Relaxed crystal structures

InGaBr4 (P2/c), relaxed in r2SCAN:
{"group": "P2/c", "cell": {"a": 8.972, "b": 7.521, "c": 13.16, "beta": 105.77}, "sites": [["In", "2e", 0, 0.077, 0.25], ["In", "2f", 0.5, 0.6026, 0.25], ["Ga", "4g", 0.2812, 0.2139, 0.0469], ["Br", "4g", 0.1578, 0.4231, 0.1285], ["Br", "4g", 0.1989, 0.2596, 0.863], ["Br", "4g", 0.2124, 0.072, 0.5871], ["Br", "4g", 0.4516, 0.2628, 0.3956]]}
